Relaxed structures: P-3m1 SnS2(0001) on Imma Zn2SnO4(101) [spinel (111)]

6 cells of SnS2(0001) on 2 of Zn2SnO4(101), with [1-100] along [1-1-1]; the film is strained by −1.7% and −4.2% in the plane and +3.4% along its normal. The learned potential PET-MAD placed the film on the substrate, for up to three pairs of terminations. DFT then relaxed up to 6 Å on each side of the interface, with the rest of the substrate held and the rest of the film rigid, and the same atoms of each slab alone.

The interface (80 O, 48 S, 44 Sn and 40 Zn atoms), relaxed in r2SCAN+rVV10:
212
Lattice="-2.939 5.3651 0 -9.2958 -5.3651 0 0 0 60.48" pbc="T T F"
Zn -8.636 -0.339 6.552
Zn -8.955 -3.844 7.387
O -10.181 0.592 7.444
O -7.394 0.719 7.434
Zn -5.716 1.658 7.364
O -8.888 -1.935 7.469
O -4.175 0.649 7.573
O -1.223 0.619 7.609
O -2.545 3.327 7.644
O -5.74 3.475 7.556
O -5.854 -1.99 7.705
Zn -4.16 4.213 8.531
Sn -4.255 -1.083 8.645
Sn -2.668 1.545 8.649
Sn -10.418 -1.152 8.742
Sn -8.783 1.63 8.724
Zn -7.268 -1.124 8.891
O -8.858 -0.188 9.781
O -10.462 -2.86 9.891
O -7.276 -2.903 9.908
O -11.836 -0.321 9.901
O -5.735 -0.325 9.92
O -2.789 -0.178 9.851
O -7.302 2.487 9.878
O -4.04 2.52 9.864
Zn -8.883 -3.858 10.529
Zn -5.608 1.558 10.498
Zn -2.704 3.379 11.144
Zn -5.777 -1.985 11.182
Zn -8.966 -0.125 11.871
Zn -2.848 -0.125 11.871
O -8.915 -3.779 12.49
O -10.571 -1.108 12.479
O -7.317 -1.101 12.484
O -4.454 -1.108 12.479
O -5.736 1.586 12.49
O -8.874 1.756 12.479
O -2.757 1.756 12.479
O -4.139 4.264 12.484
Zn -10.49 -2.845 13.638
Sn -7.432 -2.845 13.638
Sn -11.96 -0.163 13.638
Sn -5.843 -0.163 13.638
Zn -7.312 2.52 13.638
Sn -4.253 2.52 13.638
O -8.928 -2.082 14.796
O -5.949 -1.912 14.786
O -10.485 0.775 14.792
O -7.231 0.782 14.796
O -4.368 0.775 14.792
O -1.114 0.782 14.796
O -5.75 3.283 14.796
O -2.77 3.453 14.786
Zn -8.837 -0.201 15.405
Zn -2.72 -0.201 15.405
Zn -9.027 -3.712 16.099
Zn -5.848 1.653 16.099
Zn -6.038 -1.859 16.794
Zn -2.86 3.506 16.794
O -10.508 -2.835 17.407
O -7.644 -2.842 17.402
O -8.927 -0.148 17.413
O -2.809 -0.148 17.413
O -12.065 0.022 17.402
O -5.947 0.022 17.402
O -7.329 2.53 17.407
O -4.466 2.523 17.402
Sn -9.033 -1.897 18.561
Zn -10.502 0.786 18.561
Sn -7.444 0.786 18.561
Zn -4.385 0.786 18.561
Sn -1.326 0.786 18.561
Sn -5.854 3.468 18.561
O -9.139 -3.646 19.709
O -10.421 -0.952 19.72
O -7.558 -0.959 19.715
O -4.304 -0.952 19.72
O -8.94 1.549 19.72
O -2.822 1.549 19.72
O -5.96 1.719 19.709
O -4.379 4.406 19.715
Zn -5.91 -1.935 20.328
Zn -2.731 3.43 20.328
Zn -9.039 -0.081 21.023
Zn -2.921 -0.081 21.023
Zn -9.229 -3.593 21.717
Zn -6.05 1.772 21.717
O -5.999 -1.882 22.336
O -9.137 -1.712 22.325
O -3.02 -1.712 22.325
O -10.52 0.796 22.33
O -7.656 0.789 22.325
O -4.402 0.796 22.33
O -1.538 0.789 22.325
O -2.821 3.483 22.336
Sn -10.634 -0.949 23.484
Zn -7.575 -0.949 23.484
Sn -4.516 -0.949 23.484
Sn -9.044 1.734 23.484
Sn -2.927 1.734 23.484
Zn -4.397 4.417 23.484
O -10.748 -2.693 24.638
O -7.494 -2.686 24.643
O -12.13 -0.185 24.643
O -6.013 -0.185 24.643
O -9.151 -0.015 24.632
O -3.033 -0.015 24.632
O -7.57 2.672 24.638
O -4.316 2.679 24.643
Zn -5.918 1.698 25.237
Zn -9.1 -3.671 25.324
Zn -6.158 -1.827 25.94
Zn -2.878 3.565 25.975
Zn -9.273 0.019 26.622
Zn -3.068 0.055 26.594
O -6.235 -3.467 27.23
O -7.607 -0.931 27.243
O -4.677 -0.913 27.201
O -3.017 1.898 27.229
O -4.412 4.442 27.241
O -9.186 -3.611 27.325
O -10.849 -0.936 27.283
O -6.01 1.755 27.276
Zn -4.674 -2.68 28.278
Sn -6.104 -0.041 28.351
Sn -4.481 2.706 28.353
Sn -9.288 -5.349 28.504
Sn -7.699 -2.696 28.498
Zn -10.743 -2.664 28.603
O -6.134 -1.758 29.433
O -3.06 3.594 29.49
O -7.774 -4.441 29.583
O -9.165 -1.891 29.602
O -7.47 0.941 29.575
O -1.441 0.924 29.577
O -4.693 0.968 29.602
O -6.02 3.44 29.579
Zn -9.111 -0.046 29.765
Zn -3.017 -0.019 29.792
Zn -6.191 1.868 30.657
S -9.204 -3.7 32.529
S -9.08 -0.112 32.615
S -2.975 3.404 32.582
S -6.085 -1.863 32.696
S -3.082 -0.127 32.681
S -6.058 1.673 32.849
Sn -10.196 -1.932 34.033
Sn -0.941 -0.11 34.044
Sn -7.193 -3.696 34.078
Sn -3.926 1.713 34.242
Sn -4.12 -1.854 34.301
Sn -7.14 -0.171 34.274
S -11.152 -0.143 35.567
S -1.874 1.666 35.637
S -8.204 -1.959 35.654
S -5.068 -0.042 35.748
S -8.129 1.669 35.694
S -4.942 3.524 35.671
S -9.217 -3.667 38.754
S -6.119 -1.878 38.754
S -9.138 -0.09 38.754
S -3.02 -0.09 38.754
S -6.039 1.699 38.754
S -2.94 3.487 38.754
Sn -7.176 -3.665 40.261
Sn -10.194 -1.876 40.261
Sn -4.077 -1.876 40.261
Sn -7.096 -0.088 40.261
Sn -0.978 -0.088 40.261
Sn -3.997 1.7 40.261
S -8.151 -1.872 41.766
S -11.17 -0.084 41.766
S -5.053 -0.084 41.766
S -8.072 1.704 41.766
S -1.954 1.704 41.766
S -4.973 3.493 41.766
S -9.217 -3.667 44.886
S -6.119 -1.878 44.886
S -9.138 -0.09 44.886
S -3.02 -0.09 44.886
S -6.039 1.699 44.886
S -2.94 3.487 44.886
Sn -7.176 -3.665 46.393
Sn -10.194 -1.876 46.393
Sn -4.077 -1.876 46.393
Sn -7.096 -0.088 46.393
Sn -0.978 -0.088 46.393
Sn -3.997 1.7 46.393
S -8.151 -1.872 47.898
S -11.17 -0.084 47.898
S -5.053 -0.084 47.898
S -8.072 1.704 47.898
S -1.954 1.704 47.898
S -4.973 3.493 47.898
S -9.203 -3.639 50.956
S -6.104 -1.85 50.956
S -9.123 -0.062 50.956
S -3.005 -0.062 50.956
S -6.024 1.726 50.956
S -2.925 3.515 50.956
Sn -7.164 -3.637 52.459
Sn -10.183 -1.849 52.459
Sn -4.065 -1.849 52.459
Sn -7.084 -0.06 52.459
Sn -0.967 -0.06 52.459
Sn -3.986 1.728 52.459
S -8.14 -1.844 53.963
S -11.159 -0.055 53.963
S -5.042 -0.055 53.963
S -8.061 1.733 53.963
S -1.943 1.733 53.963
S -4.962 3.521 53.963

The strained slab of P-3m1 SnS2(0001) alone (48 S and 24 Sn atoms), relaxed in r2SCAN+rVV10:
72
Lattice="-2.939 5.3651 0 -9.2958 -5.3651 0 0 0 34.56" pbc="T T F"
S -9.216 -3.688 6.643
S -6.118 -1.899 6.643
S -9.137 -0.111 6.643
S -3.019 -0.111 6.643
S -6.038 1.677 6.643
S -2.939 3.466 6.643
Sn -7.174 -3.683 8.146
Sn -10.192 -1.895 8.146
Sn -4.075 -1.895 8.146
Sn -7.094 -0.106 8.146
Sn -0.976 -0.106 8.146
Sn -3.995 1.682 8.146
S -8.152 -1.892 9.649
S -11.171 -0.104 9.649
S -5.054 -0.104 9.649
S -8.072 1.685 9.649
S -1.955 1.685 9.649
S -4.974 3.473 9.649
S -9.207 -3.666 12.709
S -6.109 -1.878 12.709
S -9.128 -0.09 12.709
S -3.01 -0.09 12.709
S -6.029 1.699 12.709
S -2.93 3.487 12.709
Sn -7.165 -3.664 14.215
Sn -10.184 -1.876 14.215
Sn -4.067 -1.876 14.215
Sn -7.086 -0.088 14.215
Sn -0.968 -0.088 14.215
Sn -3.987 1.701 14.215
S -8.141 -1.872 15.721
S -11.16 -0.084 15.721
S -5.043 -0.084 15.721
S -8.062 1.705 15.721
S -1.944 1.705 15.721
S -4.963 3.493 15.721
S -9.207 -3.666 18.841
S -6.109 -1.878 18.841
S -9.128 -0.09 18.841
S -3.01 -0.09 18.841
S -6.029 1.699 18.841
S -2.93 3.487 18.841
Sn -7.165 -3.664 20.347
Sn -10.184 -1.876 20.347
Sn -4.067 -1.876 20.347
Sn -7.086 -0.088 20.347
Sn -0.968 -0.088 20.347
Sn -3.987 1.701 20.347
S -8.141 -1.872 21.853
S -11.16 -0.084 21.853
S -5.043 -0.084 21.853
S -8.062 1.705 21.853
S -1.944 1.705 21.853
S -4.963 3.493 21.853
S -9.193 -3.639 24.911
S -6.094 -1.85 24.911
S -9.113 -0.062 24.911
S -2.995 -0.062 24.911
S -6.014 1.727 24.911
S -2.916 3.515 24.911
Sn -7.154 -3.637 26.414
Sn -10.173 -1.848 26.414
Sn -4.055 -1.848 26.414
Sn -7.074 -0.06 26.414
Sn -0.957 -0.06 26.414
Sn -3.976 1.728 26.414
S -8.13 -1.844 27.917
S -11.149 -0.055 27.917
S -5.032 -0.055 27.917
S -8.051 1.733 27.917
S -1.933 1.733 27.917
S -4.952 3.521 27.917
